Relaxed point defects in GaAlP2 (P-4m2)

Each is one defect in a periodic cell, named by the atoms that it adds and removes. Nearby atoms may have rearranged, and its site needn't be the most stable one. Unless it was free, the lattice is the bulk crystal's, which may come from another functional.

One interstitial Mn atom (Al12Ga12MnP24, charge +3, atomic moments summing to 3.7 μB), relaxed in r2SCAN:
49
Lattice="-3.8667 -7.7333 -5.4636 3.8667 -7.7333 5.4636 -7.7333 3.8667 5.4636" pbc="T T T"
Al -1.939 -9.656 -2.728
Al -5.85 -5.812 -2.696
Al -1.927 -5.8 -2.614
P -1.953 -11.598 -1.38
P -5.796 -7.744 -1.36
P -5.77 -3.862 -1.371
P -1.926 -7.753 -1.337
P -1.925 -3.847 -1.332
Ga -0.08 -11.502 -0.007
Ga -3.869 -7.729 -0.008
Ga 0.004 -7.714 0.01
Ga -7.652 -3.953 -0.006
Ga -3.855 -3.866 0.015
Ga 0.008 -3.875 0.012
Ga -0.075 -0.094 -0.004
P -3.846 -9.672 1.348
P -0.004 -13.529 1.398
P -0.001 -9.64 1.393
P -7.743 -5.832 1.381
P -3.851 -5.809 1.366
P 0.002 -5.796 1.378
P -0.007 -1.955 1.396
P -7.723 -1.936 1.394
P -3.864 -1.932 1.371
Al -5.801 -9.664 2.6
Al -1.942 -9.663 2.73
Al 1.927 -9.675 2.744
Al -1.926 -5.79 2.727
Al 1.929 -5.797 2.724
Al -5.786 -5.736 2.67
Al -1.945 -1.941 2.742
Al -5.742 -1.935 2.767
P -5.795 -11.617 4.082
P -5.799 -7.712 4.086
P -1.913 -7.732 4.087
P 1.916 -7.729 4.089
P -5.809 -3.876 4.112
P -1.941 -3.871 4.1
P -5.808 0.007 4.108
Mn -5.813 -9.666 5.443
Ga -3.862 -3.864 5.444
Ga -0.013 -3.869 5.442
Ga -3.863 -0.007 5.441
Ga -3.783 -7.652 5.46
Ga 0.001 -7.742 5.463
P 0.011 -5.796 6.818
P -3.894 -1.936 6.813
P -3.88 -5.773 6.851
Al -1.921 -5.863 8.136

One interstitial Mn atom (Al12Ga12MnP24, charge +1, atomic moments summing to 3.7 μB), loosely relaxed in r2SCAN:
49
Lattice="-3.8667 -7.7333 -5.4636 3.8667 -7.7333 5.4636 -7.7333 3.8667 5.4636" pbc="T T T"
Al -1.938 -9.661 -2.728
Al -5.833 -5.802 -2.693
Al -1.932 -5.806 -2.633
P -1.947 -11.596 -1.374
P -5.796 -7.742 -1.368
P -5.783 -3.858 -1.37
P -1.932 -7.755 -1.345
P -1.931 -3.851 -1.348
Ga -0.043 -11.542 -0.004
Ga -3.87 -7.736 0.008
Ga 0.008 -7.72 0.011
Ga -7.694 -3.956 -0.003
Ga -3.861 -3.864 0.016
Ga 0.007 -3.871 0.01
Ga -0.034 -0.05 -0.006
P -0.009 -13.528 1.388
P -3.876 -9.669 1.369
P 0.001 -9.65 1.378
P -7.744 -5.834 1.374
P -3.854 -5.804 1.363
P 0.004 -5.795 1.372
P -7.72 -1.931 1.377
P -3.867 -1.929 1.366
P -0.001 -1.943 1.375
Al -5.837 -9.67 2.673
Al -1.944 -9.665 2.728
Al 1.931 -9.67 2.741
Al -5.791 -5.772 2.692
Al -1.927 -5.797 2.732
Al 1.931 -5.796 2.735
Al -1.939 -1.937 2.735
Al -5.766 -1.938 2.757
P -5.787 -11.637 4.053
P -5.784 -7.7 4.071
P -1.917 -7.736 4.084
P 1.925 -7.731 4.089
P -5.807 -3.878 4.093
P -1.936 -3.868 4.09
P -5.808 0.001 4.091
Ga -3.866 -3.859 5.45
Ga -3.871 -0.009 5.449
Mn -5.757 -9.671 5.482
Ga 0.002 -7.734 5.468
Ga -3.81 -7.648 5.466
Ga -0.011 -3.859 5.461
P -3.875 -5.768 6.84
P 0.016 -5.794 6.819
P -3.898 -1.933 6.809
Al -1.921 -5.839 8.154

One interstitial Mn atom (Al12Ga12MnP24, charge -1, atomic moments summing to 2.7 μB), loosely relaxed in r2SCAN:
49
Lattice="-3.8667 -7.7333 -5.4636 3.8667 -7.7333 5.4636 -7.7333 3.8667 5.4636" pbc="T T T"
Al -1.924 -9.666 -2.714
Al -5.836 -5.808 -2.724
Al -1.961 -5.795 -2.652
P -1.907 -11.602 -1.351
P -5.81 -7.737 -1.36
P -5.795 -3.868 -1.379
P -1.927 -7.741 -1.347
P -1.926 -3.847 -1.347
Ga -3.856 -11.599 0.004
Ga -3.864 -7.736 0.013
Ga 0.014 -7.726 0.02
Ga -11.563 -3.882 0.038
Ga -7.73 -3.914 -0.038
Ga -3.862 -3.856 0.002
Ga 0.011 -3.858 0.024
P -3.856 -9.669 1.366
P 0.021 -9.659 1.381
P -7.758 -5.81 1.354
P -3.876 -5.792 1.365
P 0.014 -5.793 1.384
P -7.785 -1.921 1.356
P -3.882 -1.925 1.363
P 0.009 -1.933 1.391
P -0.035 -13.529 1.452
Al -5.773 -9.678 2.719
Al -1.924 -9.677 2.723
Al -5.823 -5.784 2.705
Al -1.935 -5.795 2.724
Al -5.817 -1.931 2.722
Al -1.94 -1.926 2.731
P -5.785 -11.654 4.02
P -5.789 -7.695 4.026
P -1.914 -7.738 4.066
P 1.968 -7.733 4.107
P -5.811 -3.864 4.078
P -1.93 -3.864 4.087
P -5.813 -0.005 4.085
Ga -3.849 -7.689 5.41
Mn -5.833 -9.68 5.489
Ga -7.704 -7.714 5.503
Ga 0.02 -7.731 5.455
Ga -3.866 -3.858 5.457
Ga -3.876 -0.018 5.472
P -3.882 -5.799 6.806
P -0.017 -5.806 6.82
P -3.863 -1.943 6.832
Al -5.784 -5.796 8.205
Al -1.957 -5.825 8.168
Al -5.776 -1.932 8.213

One interstitial Mn atom (Al12Ga12MnP24, charge -2, atomic moments summing to 2.2 μB), relaxed in r2SCAN:
49
Lattice="-3.8667 -7.7333 -5.4636 3.8667 -7.7333 5.4636 -7.7333 3.8667 5.4636" pbc="T T T"
Ga -3.861 -7.747 -5.446
Al -1.927 -9.664 -2.715
Al -5.824 -5.802 -2.719
Al -1.954 -5.768 -2.716
P -1.898 -11.607 -1.356
P -5.816 -7.736 -1.358
P -1.933 -7.723 -1.37
P -5.815 -3.862 -1.374
P -1.932 -3.849 -1.365
Ga -3.844 -11.602 0.009
Ga -7.742 -7.728 0.02
Ga -3.861 -7.736 0.004
Ga 0.004 -7.745 0.008
Ga -3.869 -3.851 -0.008
Ga 0.007 -3.862 0.009
Ga -7.746 -3.834 -0.01
P -0.058 -13.573 1.445
P -3.862 -9.669 1.368
P 0.016 -9.689 1.357
P -7.761 -5.78 1.352
P -3.88 -5.789 1.361
P 0.006 -5.805 1.371
P -7.741 -1.905 1.39
P -3.879 -1.924 1.367
P 0.002 -1.936 1.382
Al -5.78 -9.685 2.744
Al -1.92 -9.682 2.715
Al -5.826 -5.789 2.713
Al -1.938 -5.802 2.723
Al -5.819 -1.939 2.732
Al -1.938 -1.926 2.732
P -5.824 -11.641 4.021
P -5.746 -7.7 4.027
P -1.913 -7.744 4.066
P 1.946 -7.742 4.089
P -5.803 -3.873 4.09
P -1.926 -3.87 4.088
P -5.801 -0.009 4.095
Ga -3.836 -7.698 5.437
Mn -5.824 -9.677 5.509
Ga -7.672 -7.779 5.487
Ga 0.016 -7.731 5.46
Ga -3.858 -3.852 5.474
P -3.868 -5.794 6.821
P -0.018 -5.808 6.829
P -3.861 -1.924 6.838
Al -5.792 -5.801 8.189
Al -1.945 -5.814 8.201
Al -5.783 -1.934 8.206

One interstitial Mn atom (Al12Ga12MnP24, atomic moments summing to 3.1 μB), relaxed in r2SCAN:
49
Lattice="-3.8667 -7.7333 -5.4636 3.8667 -7.7333 5.4636 -7.7333 3.8667 5.4636" pbc="T T T"
Al -1.928 -9.668 -2.718
Al -5.81 -5.801 -2.733
Al -1.931 -5.808 -2.629
P -1.933 -11.601 -1.362
P -5.799 -7.733 -1.374
P -5.789 -3.864 -1.381
P -1.928 -7.757 -1.337
P -1.924 -3.848 -1.345
Ga -3.873 -11.589 0.002
Ga -3.872 -7.742 0.008
Ga 0.011 -7.732 0.019
Ga -7.719 -3.931 -0.027
Ga -3.861 -3.856 0.001
Ga 0.011 -3.87 0.02
Ga -0.017 -0.072 -0.011
P 0.023 -13.549 1.386
P -3.884 -9.667 1.381
P 0.003 -9.661 1.385
P -7.745 -5.815 1.364
P -3.863 -5.795 1.354
P 0.01 -5.801 1.38
P -7.752 -1.938 1.383
P -3.871 -1.925 1.362
P 0.003 -1.948 1.39
Al -1.947 -9.665 2.731
Al -5.8 -5.761 2.698
Al -1.935 -5.794 2.727
Al -5.79 -1.927 2.739
Al -1.942 -1.934 2.736
Al -5.806 -9.663 2.759
P -5.811 -11.67 4.063
P -5.801 -7.657 4.055
P -1.931 -7.731 4.078
P 1.931 -7.738 4.085
P -5.807 -3.859 4.091
P -1.938 -3.866 4.092
P -5.808 0.004 4.091
Ga -7.733 -7.676 5.449
Ga -3.851 -7.681 5.436
Mn -5.777 -9.67 5.474
Ga -0.001 -7.733 5.454
Ga -3.868 -3.852 5.461
Ga -3.868 -0.008 5.459
P -3.875 -5.787 6.82
P 0.006 -5.8 6.813
P -3.861 -1.93 6.833
Al -5.794 -5.807 8.198
Al -1.931 -5.831 8.158
Al -5.785 -1.93 8.201

One interstitial Mn atom (Al12Ga12MnP24, charge +2, atomic moments summing to 4.3 μB), relaxed in r2SCAN:
49
Lattice="-3.8667 -7.7333 -5.4636 3.8667 -7.7333 5.4636 -7.7333 3.8667 5.4636" pbc="T T T"
Al -1.94 -9.657 -2.728
Al -5.855 -5.812 -2.689
Al -1.929 -5.802 -2.614
P -1.955 -11.598 -1.388
P -5.799 -7.742 -1.362
P -5.768 -3.865 -1.376
P -1.926 -7.754 -1.344
P -1.928 -3.847 -1.343
Ga -0.082 -11.514 -0.002
Ga -3.869 -7.73 -0.002
Ga 0.005 -7.715 0.016
Ga -7.651 -3.945 0
Ga -3.855 -3.868 0.023
Ga 0.005 -3.876 0.016
Ga -0.08 -0.082 0.004
P -3.844 -9.671 1.344
P -0.017 -13.528 1.392
P -0.001 -9.643 1.384
P -7.74 -5.828 1.376
P -3.852 -5.808 1.363
P 0.002 -5.797 1.374
P -0.007 -1.954 1.387
P -7.709 -1.935 1.394
P -3.862 -1.932 1.366
Al -5.798 -9.665 2.611
Al -1.94 -9.665 2.733
Al 1.926 -9.672 2.743
Al -1.927 -5.791 2.73
Al 1.93 -5.797 2.725
Al -5.786 -5.743 2.684
Al -1.943 -1.938 2.744
Al -5.735 -1.936 2.778
P -5.798 -11.62 4.069
P -5.799 -7.712 4.072
P -1.91 -7.733 4.08
P 1.912 -7.728 4.083
P -5.808 -3.875 4.105
P -1.94 -3.87 4.091
P -5.809 0.007 4.102
Ga -3.861 -3.862 5.448
Ga -0.014 -3.866 5.448
Ga -3.867 -0.007 5.45
Mn -5.803 -9.668 5.459
Ga -3.781 -7.659 5.464
Ga -0.001 -7.739 5.472
P -3.879 -5.775 6.842
P 0.009 -5.793 6.815
P -3.89 -1.935 6.81
Al -1.924 -5.856 8.148
